Relaxed structures from a DFT study of an adatom of Au on free-standing monolayer InSe

They can include metastable forms and reference structures, such as a clean host or a free molecule. Learned potentials proposed many of the starting structures, and made any amorphous part.

A slab (AuIn72Se72, charge -1), relaxed in r2SCAN+rVV10:
145
Lattice="24.0428 0 0 -12.0214 20.8217 0 0 0 21" pbc="T T F"
Se -0.03 2.476 7.443
Se 7.963 16.189 7.544
Se 3.991 2.302 7.619
Se 8.006 2.313 7.596
Se 12.02 2.319 7.6
Se 16.036 2.327 7.615
Se 2.007 5.81 7.63
Se 6.008 5.785 7.588
Se 10.014 5.79 7.592
Se 14.018 5.79 7.602
Se 18.025 5.778 7.612
Se -4.012 9.269 7.603
Se -0.002 9.267 7.602
Se 4.01 9.271 7.591
Se 8.013 9.263 7.6
Se 12.017 9.265 7.603
Se 16.025 9.259 7.608
Se -6.014 12.736 7.619
Se -2.002 12.731 7.615
Se 2.006 12.734 7.603
Se 6.014 12.733 7.608
Se 10.026 12.745 7.625
Se 14.024 12.739 7.636
Se -4.007 16.195 7.625
Se 0.006 16.203 7.613
Se 4.008 16.214 7.621
Se -9.998 19.626 7.605
Se -5.996 19.65 7.616
Se -1.997 19.664 7.597
Se 2.012 19.671 7.602
Se -2.026 5.794 7.655
Se -8.033 16.204 7.662
Se 12.016 16.227 7.714
Se 6.06 19.695 7.721
Se 10.053 19.689 7.728
Se 20.056 2.285 7.763
In 8.018 -0.002 8.876
In 12.026 0.001 8.87
In 16.025 0.015 8.898
In 0.093 0.229 8.881
In 1.956 3.462 8.851
In 5.997 3.471 8.87
In 10.009 3.474 8.867
In 14.025 3.476 8.879
In 18.023 3.48 8.928
In 8.007 6.946 8.867
In 16.024 6.943 8.879
In -0.009 6.961 8.895
In 4.021 6.963 8.874
In 12.013 6.95 8.872
In 20.008 6.962 8.892
In -6.015 10.42 8.882
In -2.005 10.414 8.886
In 2.006 10.419 8.875
In 6.01 10.425 8.877
In 10.013 10.428 8.879
In 14.021 10.419 8.885
In -8.014 13.894 8.912
In -4.007 13.883 8.896
In 0.006 13.888 8.884
In 4.013 13.894 8.88
In 8.012 13.925 8.881
In 12.02 13.9 8.929
In -6.018 17.344 8.909
In 6.031 17.338 8.919
In -2 17.357 8.885
In 2.01 17.364 8.893
In -8.028 20.79 8.88
In -1.951 3.479 8.95
In 9.931 17.334 8.971
In -10.037 17.383 9.001
In 8.091 20.783 9.056
In 12.07 19.735 11.329
In 1.972 3.387 11.643
In 12.001 0.001 11.654
In 15.954 0.017 11.672
In 5.996 3.466 11.653
In 10.002 3.475 11.65
In 14.009 3.48 11.664
In 17.995 3.497 11.706
In -0.006 6.95 11.676
In 8.001 6.941 11.652
In 12.005 6.948 11.655
In 16.014 6.945 11.664
In 4.014 6.951 11.652
In 19.995 6.977 11.669
In -6.009 10.408 11.665
In -1.997 10.407 11.672
In 2.011 10.415 11.661
In 6.013 10.427 11.66
In 10.007 10.417 11.662
In 14.025 10.403 11.669
In -7.984 13.845 11.696
In -3.991 13.872 11.68
In 0.016 13.882 11.668
In 4.019 13.889 11.665
In 8.034 13.947 11.67
In 12.031 13.855 11.711
In -5.977 17.334 11.697
In 6.062 17.338 11.71
In -1.981 17.352 11.669
In 2.023 17.359 11.678
In -8.004 20.777 11.664
In -4 20.815 11.658
In -1.966 3.5 11.754
In -9.918 17.248 11.806
In 10.226 17.5 11.753
In 7.972 20.78 11.857
Se 4.006 2.292 12.918
Se 8.006 2.315 12.927
Se 12.001 2.318 12.927
Se 2.018 5.767 12.883
Se 6.007 5.78 12.933
Se 10.005 5.786 12.928
Se 14.004 5.795 12.936
Se -2.05 5.871 12.948
Se 8.006 9.248 12.933
Se 0.013 9.267 12.948
Se 4.013 9.261 12.937
Se 12.011 9.253 12.937
Se 16.03 9.251 12.942
Se -1.981 12.72 12.946
Se 2.016 12.724 12.94
Se 6.027 12.737 12.927
Se 0.018 16.192 12.945
Se 4.014 16.189 12.95
Se -5.968 19.656 12.95
Se -2.003 19.666 12.945
Se 15.987 2.327 12.967
Se 20.001 2.374 12.98
Se 18.005 5.817 12.969
Se -4.011 9.279 12.955
Se -5.976 12.696 12.965
Se 9.999 12.71 12.95
Se 14.051 12.688 12.969
Se -7.886 16.103 13.041
Se -3.96 16.181 12.957
Se 8.07 16.213 12.971
Se -9.876 19.596 13.038
Se 1.95 19.669 12.96
Se 5.857 19.655 12.981
Se 12.088 16.1 13.06
Au 23.02 0.548 13.263
Se 0.027 2.725 13.3
Se 9.518 19.479 13.557

A slab (AuIn72Se72, charge -2, net moment 1 μB), relaxed in r2SCAN+rVV10:
145
Lattice="24.0428 0 0 -12.0214 20.8217 0 0 0 21" pbc="T T F"
Se -9.878 19.555 7.11
Se 7.924 16.18 7.226
Se 14.05 12.689 7.341
Se -7.975 16.154 7.341
Se 12.058 16.178 7.262
Se -5.963 19.651 7.339
Se 3.968 2.315 7.426
Se 8.01 2.313 7.378
Se 12.038 2.312 7.407
Se -0.035 2.377 7.358
Se 6.004 5.774 7.385
Se 10.018 5.778 7.38
Se 14.035 5.768 7.409
Se -3.986 9.209 7.42
Se 0.002 9.216 7.424
Se 4.003 9.241 7.389
Se 8.009 9.248 7.371
Se 12.023 9.242 7.361
Se 16.053 9.213 7.388
Se -5.976 12.687 7.363
Se -1.981 12.695 7.4
Se 2.008 12.709 7.39
Se 6.001 12.711 7.364
Se 10.022 12.733 7.351
Se -3.966 16.171 7.36
Se 0.028 16.193 7.4
Se 4.011 16.215 7.405
Se -1.972 19.661 7.382
Se 2.048 19.673 7.421
Se 16.065 2.31 7.453
Se 18.058 5.724 7.451
Se 1.992 5.752 7.493
Se 10.019 19.566 7.543
Se -2.007 5.693 7.565
Se 6.142 19.728 7.642
Se 20.1 2.184 7.754
In -11.835 20.781 8.527
In 10.019 10.434 8.625
In 14.036 10.399 8.632
In -7.998 13.858 8.618
In -3.994 13.866 8.649
In 4.022 13.889 8.649
In 12.046 13.929 8.588
In 8.012 13.956 8.593
In -5.995 17.332 8.609
In 14.01 17.351 8.568
In -8.053 20.743 8.574
In -3.997 20.81 8.643
In 16.062 0.001 8.75
In 1.935 3.402 8.746
In 5.993 3.455 8.662
In 10.013 3.464 8.657
In 14.046 3.457 8.697
In 4.015 6.938 8.685
In 8.008 6.94 8.651
In 12.021 6.943 8.654
In 16.05 6.911 8.686
In 20.03 6.912 8.744
In -5.995 10.39 8.661
In -1.993 10.387 8.692
In 2.008 10.399 8.674
In 6.009 10.42 8.652
In 0.017 13.875 8.668
In -1.987 17.343 8.655
In 6.071 17.312 8.693
In 2.029 17.355 8.694
In 0.026 20.812 8.673
In 18.047 3.436 8.803
In -0.006 6.924 8.757
In 9.985 17.124 8.809
In -1.91 3.381 8.917
In 8.23 20.676 9.091
In 11.734 20.221 11.209
In 5.98 3.457 11.444
In 9.995 3.472 11.441
In 8 6.949 11.436
In 12.004 6.959 11.436
In -6.016 10.426 11.445
In 14.021 10.422 11.414
In 6.032 10.465 11.435
In 10.014 10.451 11.406
In -4.002 13.881 11.434
In 4.035 13.9 11.434
In 12.029 13.943 11.375
In 16.03 13.871 11.401
In 8.08 14.049 11.382
In -10.01 17.342 11.381
In -5.996 17.342 11.393
In -1.993 17.349 11.439
In -8.105 20.754 11.362
In -4.038 20.813 11.425
In 15.968 0.019 11.519
In 14.013 3.475 11.482
In 16.019 6.949 11.47
In -0.008 6.95 11.536
In 4.018 6.96 11.461
In 19.994 6.976 11.52
In -1.996 10.41 11.479
In 2.017 10.42 11.46
In 0.02 13.885 11.452
In 2.03 17.362 11.48
In 6.074 17.361 11.487
In -0.029 20.816 11.456
In 1.911 3.365 11.554
In 17.997 3.494 11.575
In 10.263 17.762 11.65
In -1.938 3.465 11.722
In 8.115 20.727 11.931
Se 10.028 12.765 12.646
Se 4.012 2.237 12.691
Se 7.998 2.306 12.709
Se 11.987 2.316 12.727
Se 2.041 5.789 12.726
Se 6.016 5.775 12.725
Se 10.005 5.791 12.71
Se 13.994 5.806 12.731
Se 4.039 9.288 12.725
Se 8.025 9.27 12.696
Se 12.008 9.276 12.693
Se 16.015 9.275 12.715
Se -6.009 12.736 12.708
Se -1.995 12.74 12.722
Se 2.028 12.737 12.721
Se 14.026 12.723 12.669
Se 6.079 12.79 12.668
Se -7.979 16.177 12.655
Se -3.998 16.193 12.701
Se 0.004 16.195 12.726
Se 4.025 16.186 12.734
Se 8.136 16.3 12.715
Se -10.049 19.627 12.663
Se -6.042 19.653 12.66
Se -2.039 19.661 12.716
Se 15.967 2.331 12.82
Se 17.987 5.838 12.813
Se -2.053 5.903 12.823
Se -4.025 9.31 12.761
Se 0.02 9.293 12.769
Se 12.133 16.144 12.759
Se 5.837 19.626 12.827
Se 1.931 19.664 12.773
Se 19.973 2.403 12.897
Se 0.042 2.824 13.345
Au 22.952 0.663 13.46
Se 9.433 19.606 13.89

A slab (AuIn72Se72, charge +1), relaxed in HSE06:
145
Lattice="24.2335 0 0 -12.1167 20.9868 0 0 0 21" pbc="T T F"
Se -10.034 19.764 7.539
Se 10.017 19.792 7.529
Se 8.06 2.328 7.639
Se 12.111 2.327 7.629
Se 16.161 2.336 7.638
Se 6.045 5.811 7.64
Se 10.085 5.815 7.622
Se 14.13 5.818 7.619
Se 18.173 5.82 7.631
Se -4.027 9.322 7.613
Se 0.004 9.31 7.648
Se 4.029 9.313 7.627
Se 8.065 9.305 7.617
Se 12.11 9.304 7.6
Se 16.16 9.308 7.602
Se -6.039 12.808 7.587
Se -2.006 12.815 7.619
Se 2.023 12.816 7.623
Se 6.05 12.808 7.606
Se 10.09 12.796 7.587
Se 14.144 12.795 7.58
Se -8.044 16.289 7.574
Se -4.021 16.314 7.605
Se 0.01 16.321 7.618
Se 4.039 16.321 7.614
Se 8.055 16.295 7.598
Se 12.138 16.279 7.556
Se -6.051 19.815 7.617
Se -2.02 19.819 7.621
Se 2.019 19.822 7.625
Se 6.051 19.833 7.631
Se 4.004 2.341 7.685
Se -0.021 2.358 7.724
Se 20.23 2.361 7.73
Se -2.016 5.804 7.719
Se 2.002 5.792 7.731
In 12.112 20.906 8.609
In 10.108 17.452 8.746
In 14.134 10.464 8.848
In 12.12 13.939 8.828
In 16.17 13.953 8.831
In 14.165 17.427 8.806
In 16.136 0.009 8.889
In 20.172 -0.001 8.89
In 6.06 3.496 8.914
In 10.091 3.491 8.885
In 14.126 3.496 8.885
In 18.151 3.514 8.918
In 4.052 6.999 8.906
In 8.072 6.98 8.883
In 12.108 6.98 8.87
In 16.145 6.987 8.874
In 20.169 7.012 8.893
In -2.018 10.49 8.887
In 2.022 10.491 8.891
In 6.053 10.479 8.872
In 10.093 10.464 8.856
In 18.176 10.482 8.853
In -4.031 13.98 8.859
In 0.006 13.989 8.875
In 4.041 13.985 8.868
In 8.075 13.951 8.851
In -6.04 17.47 8.851
In -2.009 17.485 8.871
In 2.021 17.489 8.876
In 6.047 17.488 8.862
In -8.061 20.972 8.866
In -4.03 20.981 8.883
In -0.004 20.984 8.882
In -2.024 3.522 9.047
In 2.02 3.481 9.004
In -0.009 7.013 8.953
In 12.204 20.405 11.369
In 10.158 17.289 11.549
In 14.132 10.462 11.647
In 12.131 13.911 11.63
In 16.174 13.942 11.63
In 14.21 17.353 11.611
In -6.032 17.468 11.65
In 16.125 0.013 11.688
In 20.139 0.014 11.688
In 6.059 3.492 11.715
In 10.091 3.491 11.685
In 14.119 3.498 11.686
In 18.135 3.529 11.717
In 4.07 7.036 11.7
In 8.075 6.981 11.685
In 12.105 6.982 11.67
In 16.134 6.995 11.675
In -0.01 7.055 11.747
In 20.129 7.078 11.685
In -2.024 10.514 11.688
In 2.03 10.515 11.691
In 6.065 10.499 11.673
In 10.094 10.464 11.657
In 18.16 10.507 11.652
In -4.033 13.989 11.659
In 0.009 14 11.674
In 4.048 13.998 11.668
In 8.083 13.954 11.65
In -2.006 17.488 11.67
In 2.027 17.493 11.677
In 6.057 17.498 11.659
In -8.054 20.965 11.664
In -4.032 20.98 11.682
In -0.008 20.985 11.682
In 2.037 3.519 11.811
In -2.019 3.648 11.855
Se 8.077 2.316 12.949
Se 12.107 2.325 12.94
Se 10.093 5.821 12.938
Se 14.121 5.829 12.935
Se 8.077 9.321 12.926
Se 12.114 9.317 12.917
Se 16.151 9.33 12.916
Se -4.067 9.391 12.946
Se -6.055 12.827 12.916
Se -2.016 12.848 12.929
Se 2.034 12.85 12.934
Se 6.071 12.836 12.927
Se 10.104 12.804 12.907
Se 14.149 12.798 12.898
Se -8.039 16.265 12.907
Se -4.028 16.318 12.919
Se 0.011 16.329 12.931
Se 4.061 16.33 12.926
Se 8.118 16.326 12.878
Se 12.157 16.261 12.887
Se -10.06 19.69 12.901
Se -6.06 19.793 12.922
Se -2.022 19.812 12.937
Se 2.009 19.818 12.941
Se 6.032 19.818 12.939
Se 4.05 2.276 12.98
Se 16.133 2.333 12.958
Se 20.172 2.339 12.963
Se 6.059 5.825 12.96
Se 2.05 5.9 12.967
Se 18.151 5.858 12.959
Se -2.1 6.007 13.005
Se 0.005 9.389 12.971
Se 4.054 9.361 12.953
Se 9.977 19.674 13.004
Au 23.279 0.806 13.412
Se 0.007 2.989 13.471

A slab (AuIn72Se72, charge +1), relaxed in HSE06:
145
Lattice="24.2335 0 0 -12.1167 20.9868 0 0 0 21" pbc="T T F"
Se -10.037 19.772 7.544
Se 10.02 19.798 7.532
Se 8.058 2.333 7.629
Se 12.11 2.333 7.616
Se 16.162 2.342 7.626
Se 6.045 5.816 7.63
Se 10.084 5.821 7.61
Se 14.129 5.824 7.606
Se 18.173 5.825 7.618
Se -4.028 9.329 7.6
Se 0.004 9.316 7.634
Se 4.029 9.319 7.615
Se 8.065 9.312 7.607
Se 12.109 9.311 7.59
Se 16.159 9.315 7.59
Se -6.041 12.816 7.577
Se -2.007 12.822 7.607
Se 2.024 12.823 7.612
Se 6.051 12.816 7.596
Se 10.09 12.803 7.582
Se 14.143 12.803 7.574
Se -8.047 16.297 7.572
Se -4.023 16.322 7.597
Se 0.01 16.328 7.607
Se 4.041 16.328 7.605
Se 8.058 16.303 7.597
Se 12.136 16.287 7.556
Se -6.053 19.821 7.612
Se -2.021 19.825 7.611
Se 2.02 19.829 7.615
Se 6.054 19.84 7.626
Se 4.003 2.345 7.681
Se -0.021 2.363 7.722
Se 20.231 2.364 7.725
Se -2.016 5.809 7.707
Se 2.002 5.796 7.722
In 12.11 20.915 8.616
In -6.058 10.49 8.84
In 10.092 10.47 8.847
In 14.134 10.47 8.838
In 12.12 13.945 8.824
In -4.031 13.986 8.848
In 8.075 13.957 8.845
In 16.169 13.959 8.826
In 14.163 17.433 8.808
In -6.04 17.476 8.846
In 10.109 17.46 8.75
In 8.086 0 8.875
In 12.113 0.004 8.87
In 16.136 0.015 8.88
In 20.173 0.004 8.889
In 6.06 3.502 8.906
In 10.091 3.497 8.873
In 14.126 3.502 8.871
In 18.15 3.521 8.908
In -0.009 7.019 8.939
In 4.051 7.006 8.895
In 8.072 6.986 8.872
In 12.107 6.986 8.858
In 16.145 6.993 8.86
In 20.168 7.018 8.878
In -2.018 10.496 8.872
In 2.021 10.497 8.877
In 6.052 10.486 8.861
In 0.006 13.996 8.863
In 4.041 13.992 8.858
In -2.009 17.491 8.861
In 2.022 17.495 8.866
In 6.047 17.495 8.858
In -8.059 20.978 8.866
In -2.025 3.529 9.04
In 2.021 3.487 9
In 12.202 20.413 11.375
In 10.094 10.47 11.648
In 14.131 10.467 11.637
In 18.159 10.513 11.64
In 12.131 13.916 11.626
In 16.174 13.948 11.625
In -4.032 13.994 11.649
In 8.082 13.959 11.645
In 10.157 17.295 11.554
In -10.024 17.359 11.613
In -6.03 17.474 11.646
In 8.085 -0.001 11.674
In 12.109 0.004 11.67
In 16.125 0.02 11.679
In 20.141 0.02 11.687
In 6.059 3.498 11.708
In 10.091 3.497 11.673
In 14.119 3.505 11.672
In 18.134 3.536 11.707
In 4.07 7.042 11.688
In 8.074 6.987 11.674
In 12.104 6.988 11.658
In 16.133 7.001 11.661
In -0.012 7.062 11.734
In 20.128 7.085 11.671
In -2.024 10.52 11.674
In 2.029 10.521 11.678
In 6.065 10.504 11.662
In 0.009 14.007 11.662
In 4.048 14.004 11.658
In -2.006 17.493 11.661
In 2.027 17.499 11.667
In 6.056 17.504 11.654
In -8.052 20.969 11.665
In 2.034 3.523 11.808
In -2.02 3.655 11.848
Se 8.079 2.323 12.94
Se 12.108 2.332 12.928
Se 16.132 2.341 12.947
Se 10.093 5.827 12.927
Se 14.121 5.835 12.922
Se 18.149 5.865 12.946
Se 8.076 9.327 12.916
Se 12.114 9.322 12.907
Se 16.151 9.335 12.904
Se -4.068 9.398 12.932
Se 4.052 9.367 12.941
Se -6.054 12.831 12.907
Se 6.069 12.84 12.919
Se 10.103 12.809 12.901
Se 14.15 12.802 12.892
Se -2.015 12.853 12.918
Se 2.033 12.855 12.922
Se -8.036 16.269 12.904
Se -4.026 16.322 12.911
Se 0.012 16.334 12.92
Se 4.059 16.335 12.918
Se 8.115 16.329 12.875
Se 12.158 16.264 12.888
Se -10.06 19.697 12.902
Se -6.056 19.797 12.918
Se -2.021 19.818 12.927
Se 2.008 19.825 12.931
Se 6.031 19.826 12.933
Se 4.05 2.283 12.975
Se 20.169 2.348 12.957
Se 6.059 5.832 12.95
Se 2.048 5.908 12.956
Se -2.102 6.016 12.993
Se 0.004 9.396 12.957
Se 9.977 19.681 13.008
Au 23.275 0.816 13.416
Se 0.003 2.999 13.468

A slab (AuIn72Se72, net moment 1 μB), relaxed in HSE06:
145
Lattice="24.2335 0 0 -12.1167 20.9868 0 0 0 21" pbc="T T F"
Se -0.026 2.435 7.642
Se -10.036 19.762 7.605
Se 10.051 19.826 7.646
Se 4.014 2.332 7.703
Se 8.066 2.332 7.669
Se 12.112 2.335 7.669
Se 16.158 2.343 7.681
Se -2.03 5.824 7.739
Se 2.013 5.826 7.738
Se 6.05 5.826 7.671
Se 10.089 5.831 7.664
Se 14.128 5.832 7.668
Se 18.169 5.826 7.679
Se -4.035 9.332 7.667
Se 0.002 9.324 7.685
Se 4.038 9.333 7.672
Se 8.072 9.328 7.671
Se 12.111 9.329 7.664
Se 16.153 9.326 7.664
Se -6.048 12.822 7.659
Se -2.009 12.822 7.675
Se 2.027 12.827 7.676
Se 6.061 12.832 7.672
Se 10.099 12.83 7.672
Se 14.135 12.826 7.671
Se -8.066 16.31 7.677
Se -4.025 16.317 7.668
Se 0.012 16.325 7.673
Se 4.046 16.332 7.681
Se 8.066 16.328 7.69
Se 12.125 16.329 7.72
Se -6.041 19.81 7.667
Se -2.015 19.82 7.66
Se 2.022 19.824 7.669
Se 6.073 19.843 7.741
Se 20.215 2.33 7.805
In 0.037 0.049 8.728
In 8.088 -0.002 8.92
In 12.116 0.001 8.919
In 16.137 0.017 8.941
In 6.053 3.498 8.933
In 10.089 3.5 8.919
In 14.128 3.503 8.926
In 4.052 7.01 8.94
In 8.071 6.995 8.923
In 12.107 6.998 8.918
In 16.147 6.997 8.924
In 20.169 7.014 8.94
In -6.059 10.493 8.915
In -2.019 10.493 8.933
In 2.022 10.497 8.933
In 6.056 10.501 8.926
In 10.093 10.495 8.921
In 14.133 10.49 8.918
In -8.067 13.978 8.918
In -4.032 13.986 8.922
In 0.008 13.994 8.927
In 4.044 13.997 8.93
In 8.08 13.992 8.933
In 12.117 13.978 8.939
In -6.046 17.477 8.921
In -2.009 17.491 8.921
In 2.026 17.496 8.932
In 10.09 17.512 8.932
In -8.072 20.962 8.91
In -2.008 3.521 9.046
In 2.003 3.488 8.975
In 18.152 3.514 8.969
In -0.01 7.012 8.972
In -10.078 17.479 8.963
In 6.054 17.491 8.958
In 8.101 20.966 9.024
In 12.219 19.999 11.334
In 16.091 0.013 11.734
In 6.052 3.49 11.732
In 10.085 3.496 11.718
In 14.117 3.502 11.726
In 4.054 7.012 11.733
In 8.069 6.988 11.722
In 12.103 6.993 11.717
In 16.137 6.996 11.724
In 20.147 7.044 11.733
In -2.017 10.495 11.734
In 2.027 10.5 11.733
In 6.061 10.501 11.726
In 10.091 10.484 11.721
In 14.133 10.476 11.717
In 18.173 10.491 11.713
In -8.048 13.937 11.716
In 12.125 13.945 11.737
In -4.026 13.979 11.721
In 0.012 13.99 11.726
In 4.047 13.993 11.729
In 8.088 13.995 11.729
In -6.021 17.466 11.721
In -2.001 17.483 11.72
In 2.029 17.489 11.733
In 10.213 17.519 11.742
In -8.053 20.949 11.708
In -4.027 20.978 11.717
In -0.017 20.983 11.717
In 2.008 3.459 11.779
In 18.133 3.524 11.764
In -0.008 7.021 11.767
In -9.997 17.367 11.778
In 6.065 17.485 11.754
In 8.019 20.958 11.834
In -2.004 3.577 11.855
Se 4.046 2.289 12.983
Se 8.074 2.321 12.976
Se 12.099 2.328 12.973
Se 16.118 2.338 13.005
Se 20.158 2.359 13.008
Se 2.038 5.844 12.971
Se 6.058 5.821 12.987
Se 10.088 5.824 12.975
Se 14.118 5.833 12.978
Se -2.077 5.946 13.023
Se 18.148 5.857 13.006
Se 4.047 9.34 12.991
Se 8.074 9.319 12.976
Se 12.111 9.32 12.974
Se 16.154 9.326 12.973
Se -4.051 9.361 12.994
Se 0.008 9.356 13.003
Se -6.035 12.803 12.984
Se -2.007 12.827 12.981
Se 2.029 12.83 12.984
Se 6.067 12.83 12.982
Se 10.094 12.806 12.987
Se 14.157 12.797 12.982
Se -7.98 16.235 13.014
Se -4.008 16.307 12.978
Se 0.011 16.318 12.98
Se 4.041 16.315 12.993
Se 8.12 16.329 12.958
Se 12.167 16.259 13.016
Se -9.978 19.718 13.018
Se -6.03 19.799 12.97
Se -2.02 19.811 12.98
Se 1.979 19.817 12.993
Se 5.948 19.816 13.01
Au 23.255 0.605 13.292
Se 0.011 2.801 13.389
Se 9.717 19.628 13.395

A slab (AuIn72Se72, net moment 1 μB), relaxed in HSE06:
145
Lattice="24.2335 0 0 -12.1167 20.9868 0 0 0 21" pbc="T T F"
Se -10.041 19.769 7.607
Se 10.045 19.827 7.645
Se 4.015 2.336 7.703
Se 8.065 2.336 7.668
Se 12.111 2.339 7.666
Se 16.158 2.347 7.68
Se -0.026 2.435 7.651
Se -2.029 5.829 7.739
Se 2.013 5.828 7.737
Se 6.051 5.829 7.671
Se 10.088 5.834 7.663
Se 14.129 5.835 7.665
Se 18.17 5.828 7.679
Se -4.034 9.335 7.666
Se 0.003 9.326 7.686
Se 4.038 9.335 7.67
Se 8.072 9.33 7.668
Se 12.111 9.33 7.66
Se 16.156 9.327 7.662
Se -6.048 12.826 7.659
Se -2.009 12.824 7.673
Se 2.027 12.829 7.672
Se 6.061 12.833 7.666
Se 10.1 12.831 7.667
Se 14.138 12.827 7.67
Se -8.065 16.313 7.673
Se -4.026 16.32 7.667
Se 0.012 16.328 7.67
Se 4.046 16.336 7.675
Se 8.064 16.329 7.674
Se 12.129 16.328 7.706
Se -6.046 19.813 7.67
Se -2.016 19.823 7.659
Se 2.021 19.828 7.667
Se 6.071 19.848 7.73
Se 20.216 2.336 7.8
In 0.027 0.043 8.733
In 8.086 0.002 8.918
In 12.114 0.005 8.917
In 16.138 0.019 8.937
In 6.054 3.502 8.934
In 10.089 3.503 8.917
In 14.128 3.507 8.924
In 4.051 7.014 8.939
In 8.072 6.998 8.921
In 12.107 7 8.916
In 16.147 6.999 8.922
In 20.17 7.018 8.94
In -6.059 10.497 8.914
In -2.018 10.496 8.933
In 2.024 10.501 8.932
In 6.057 10.504 8.923
In 10.094 10.497 8.917
In 14.133 10.49 8.914
In -8.067 13.982 8.919
In -4.031 13.989 8.921
In 0.009 13.996 8.924
In 4.045 14 8.924
In 8.08 13.996 8.925
In 12.118 13.981 8.934
In -6.047 17.478 8.923
In -2.009 17.494 8.919
In 2.026 17.499 8.928
In 6.056 17.495 8.948
In 10.092 17.505 8.92
In -8.075 20.97 8.913
In -2.009 3.526 9.047
In 2.005 3.492 8.979
In 18.153 3.516 8.969
In -0.008 7.014 8.974
In -10.079 17.479 8.956
In 8.093 20.974 9.021
In 12.211 19.983 11.332
In 8.088 -0.001 11.715
In 12.099 0.006 11.715
In 16.094 0.022 11.731
In 6.052 3.498 11.734
In 10.085 3.503 11.717
In 14.116 3.511 11.724
In 4.056 7.025 11.732
In 8.069 6.996 11.721
In 12.102 7 11.715
In 16.137 7.004 11.722
In 20.147 7.055 11.733
In -6.062 10.5 11.712
In -2.017 10.503 11.734
In 2.028 10.509 11.732
In 6.063 10.512 11.723
In 10.092 10.491 11.716
In 14.134 10.481 11.713
In -8.047 13.949 11.717
In -4.024 13.987 11.72
In 0.013 13.999 11.723
In 4.049 14.002 11.724
In 8.091 14.009 11.723
In 12.126 13.952 11.732
In -6.022 17.471 11.723
In -1.999 17.493 11.718
In 2.031 17.498 11.728
In 6.071 17.495 11.746
In 10.226 17.513 11.726
In -8.059 20.957 11.712
In 2.013 3.475 11.784
In 18.132 3.531 11.764
In -0.008 7.027 11.77
In -9.995 17.371 11.771
In 8.014 20.972 11.832
In -2.007 3.587 11.857
Se 4.048 2.297 12.987
Se 8.074 2.329 12.976
Se 12.099 2.337 12.971
Se 16.117 2.346 13.001
Se 20.155 2.37 13.011
Se 6.058 5.83 12.987
Se 10.089 5.833 12.973
Se 14.117 5.841 12.976
Se 2.043 5.859 12.974
Se 18.148 5.865 13.004
Se -2.08 5.958 13.026
Se 8.074 9.328 12.972
Se 12.111 9.328 12.971
Se 16.154 9.334 12.972
Se -4.053 9.372 12.994
Se 0.009 9.365 13.002
Se 4.051 9.353 12.989
Se -6.034 12.812 12.982
Se -2.004 12.836 12.979
Se 2.032 12.84 12.98
Se 6.071 12.842 12.977
Se 10.094 12.814 12.981
Se 14.157 12.802 12.976
Se -7.98 16.244 13.02
Se -4.004 16.315 12.977
Se 0.014 16.328 12.977
Se 4.045 16.326 12.986
Se 8.126 16.343 12.954
Se 12.172 16.262 13.016
Se -9.983 19.72 13.019
Se -6.031 19.807 12.968
Se -2.021 19.821 12.978
Se 1.98 19.826 12.988
Se 5.949 19.823 13.009
Au 23.273 0.622 13.282
Se 0.011 2.825 13.393
Se 9.733 19.646 13.374
